Relaxed crystal structures

BaBe2As2 (I4/mcm), relaxed in r2SCAN:
{"group": "I4/mcm", "cell": {"a": 7.346, "c": 8.785}, "sites": [["Ba", "4a", 0, 0, 0.25], ["Be", "8h", 0.1255, 0.6255, 0], ["As", "8h", 0.3317, 0.8317, 0]]}

Li2BaAs2 (I4/mmm), relaxed in r2SCAN:
{"group": "I4/mmm", "cell": {"a": 4.547, "c": 10.67}, "sites": [["Ba", "2a", 0, 0, 0], ["Li", "4d", 0, 0.5, 0.25], ["As", "4e", 0, 0, 0.3815]]}

Li2SrAs2 (I4/mmm), relaxed in r2SCAN:
{"group": "I4/mmm", "cell": {"a": 4.346, "c": 10.848}, "sites": [["Sr", "2a", 0, 0, 0], ["Li", "4d", 0, 0.5, 0.25], ["As", "4e", 0, 0, 0.3838]]}

Li2CaAs2 (I4/mmm), relaxed in r2SCAN:
{"group": "I4/mmm", "cell": {"a": 4.185, "c": 10.904}, "sites": [["Ca", "2a", 0, 0, 0], ["Li", "4d", 0, 0.5, 0.25], ["As", "4e", 0, 0, 0.3862]]}
